Relaxed surfaces of Zn4TeSe3 (P-43m)

Miller indices refer to the conventional cell with roughly a = 5.9 Å. A slab's termination, or an adsorbate's site, needn't be the most stable one. Unless it was free, the lattice is the bulk crystal's, which may come from another functional.

A (110) slab (9 Se, 3 Te and 12 Zn atoms), relaxed in r2SCAN+rVV10 with the first 8 atoms held:
24
Lattice="5.7267 0 0 0 8.0987 0 0 0 24.4574" pbc="T T F"
Zn 1.484 4.049 11.179
Zn 1.484 0 11.327
Se 2.863 2.025 11.253
Se 2.863 6.074 11.253
Se 0 0 13.278
Zn 4.243 1.951 13.278
Te 0 4.049 13.278
Zn 4.243 6.148 13.278
Se 2.984 2.092 7.045
Se 2.984 6.006 7.045
Zn 1.977 0 7.58
Zn 1.766 4.049 7.665
Te 5.718 0 9.195
Zn 4.194 2.101 9.156
Se 5.695 4.049 9.239
Zn 4.194 5.998 9.156
Se 2.821 1.999 15.276
Se 2.821 6.1 15.276
Zn 1.359 0 15.387
Zn 1.455 4.049 15.458
Zn 4.643 2.072 16.823
Zn 4.643 6.027 16.823
Se 0.073 4.049 17.456
Te 0.123 0 17.694

A (210) slab (24 Se, 8 Te and 32 Zn atoms), relaxed in r2SCAN+rVV10:
64
Lattice="11.4533 0 0 0 12.8052 0 0 0 24.5042" pbc="T T F"
Se 11.276 3.596 6.877
Se 2.821 10.194 6.851
Te 0.121 7.676 8.03
Te 5.952 7.736 7.981
Zn 1.946 11.943 8.032
Zn 10.487 5.357 8.12
Se 8.714 1.294 8.179
Se 2.976 1.264 8.257
Zn 1.254 2.909 8.56
Zn 4.151 6.271 8.693
Zn 4.071 9.53 8.678
Zn 6.976 12.766 8.776
Zn 7.698 3.045 9.433
Zn 10.384 9.378 9.441
Se 11.451 11.539 9.607
Se 2.604 5.013 9.781
Se 8.63 5.193 9.751
Se 5.486 11.401 9.807
Zn 4.024 0.6 10.298
Zn 9.966 0.584 10.254
Zn 1.291 7.087 10.297
Zn 7.077 7.071 10.254
Te 5.669 2.569 10.947
Te 11.449 2.601 10.893
Se 2.844 8.944 10.852
Se 8.533 8.977 10.929
Zn 1.443 10.88 11.496
Zn 4.129 4.591 11.642
Zn 7.131 10.918 11.599
Zn 9.933 4.542 11.746
Se 8.525 0.024 12.18
Se 5.687 6.39 12.194
Se 11.414 6.415 12.31
Se 2.799 12.781 12.324
Zn 4.206 8.263 12.758
Zn 1.404 1.887 12.906
Zn 9.856 8.214 12.862
Zn 7.169 1.925 13.009
Se 2.807 3.828 13.575
Te 5.722 10.204 13.611
Te 11.395 10.236 13.557
Se 8.571 3.861 13.652
Zn 7.017 5.718 14.207
Zn 4.239 12.221 14.25
Zn 9.751 12.205 14.206
Zn 1.35 5.735 14.25
Se 11.213 1.404 14.697
Se 8.331 7.792 14.723
Se 2.903 7.612 14.753
Se 5.724 1.266 14.897
Zn 4.657 3.428 15.064
Zn 1.972 9.761 15.071
Zn 1.249 0.039 15.728
Zn 9.797 3.275 15.826
Zn 9.878 6.534 15.812
Zn 6.981 9.897 15.944
Se 8.703 11.542 16.247
Se 2.988 11.511 16.325
Zn 4.76 7.448 16.385
Zn 7.673 0.862 16.472
Te 0.225 5.069 16.523
Te 5.847 5.129 16.474
Se 5.549 9.209 17.627
Se 8.548 2.611 17.653

A (100) slab (9 Se, 3 Te and 12 Zn atoms), relaxed in r2SCAN+rVV10 with the first 14 atoms held:
24
Lattice="5.7267 0 0 0 5.7267 0 0 0 31.44" pbc="T T F"
Te 0 0 11.373
Se 2.863 2.863 11.373
Zn 1.484 1.484 12.857
Zn 4.243 4.243 12.857
Se 2.863 0 14.236
Se 0 2.863 14.236
Zn 4.243 1.484 15.615
Zn 1.484 4.243 15.615
Te 0 0 17.099
Se 2.863 2.863 17.099
Zn 1.484 1.484 18.583
Zn 4.243 4.243 18.583
Se 2.863 0 19.963
Se 0 2.863 19.963
Zn 4.36 4.36 8.301
Se 2.702 0.148 8.403
Se 0.148 2.702 8.403
Zn 4.227 1.491 9.85
Zn 1.491 4.227 9.85
Zn 4.302 1.425 21.376
Zn 1.425 4.302 21.376
Se 3.07 3.07 22.759
Zn 1.501 1.501 23.077
Te 5.518 5.518 23.101

A (100) slab (9 Se, 3 Te and 12 Zn atoms), relaxed in r2SCAN+rVV10:
24
Lattice="5.7267 0 0 0 5.7267 0 0 0 31.44" pbc="T T F"
Se 2.863 0 6.776
Zn 3.78 1.158 8.526
Zn 1.947 4.568 8.526
Te 0 0 9.838
Se 2.863 2.863 10
Zn 1.407 1.475 11.438
Zn 4.32 4.252 11.438
Se 2.863 0 12.795
Se 0 2.863 12.864
Zn 4.218 1.467 14.221
Zn 1.509 4.259 14.221
Te 0 0 15.72
Se 2.863 2.863 15.72
Zn 1.467 1.509 17.219
Zn 4.259 4.218 17.219
Se 2.863 0 18.576
Se 0 2.863 18.645
Zn 4.252 1.407 20.002
Zn 1.475 4.32 20.002
Se 2.863 2.863 21.44
Te 0 0 21.602
Zn 1.158 1.947 22.914
Zn 4.568 3.78 22.914
Se 0 2.863 24.664

A (110) slab (15 Se, 5 Te and 20 Zn atoms), relaxed in r2SCAN+rVV10 with the first 16 atoms held:
40
Lattice="5.7267 0 0 0 8.0987 0 0 0 32.5561" pbc="T T F"
Se 0 0 13.278
Zn 4.243 1.951 13.278
Te 0 4.049 13.278
Zn 4.243 6.148 13.278
Zn 1.484 0 15.229
Se 2.863 2.025 15.303
Se 2.863 6.074 15.303
Zn 1.484 4.049 15.377
Te 0 0 17.327
Zn 4.243 2.099 17.327
Se 0 4.049 17.327
Zn 4.243 6 17.327
Zn 1.484 4.049 19.278
Zn 1.484 0 19.426
Se 2.863 2.025 19.352
Se 2.863 6.074 19.352
Se 2.999 2.098 7.021
Se 2.999 6.001 7.021
Zn 2.008 0 7.56
Zn 1.777 4.049 7.653
Zn 4.215 2.106 9.128
Zn 4.215 5.993 9.128
Te 0.004 0 9.151
Se 5.718 4.049 9.24
Se 2.883 2.011 11.224
Zn 1.508 4.049 11.191
Se 2.883 6.088 11.224
Zn 1.456 0 11.302
Se 0.038 0 21.446
Zn 4.257 1.942 21.36
Te 0.033 4.049 21.419
Zn 4.257 6.157 21.36
Se 2.86 2 23.388
Se 2.86 6.098 23.388
Zn 1.41 0 23.547
Zn 1.498 4.049 23.594
Zn 4.681 2.071 24.938
Zn 4.681 6.028 24.938
Se 0.104 4.049 25.582
Te 0.149 0 25.835
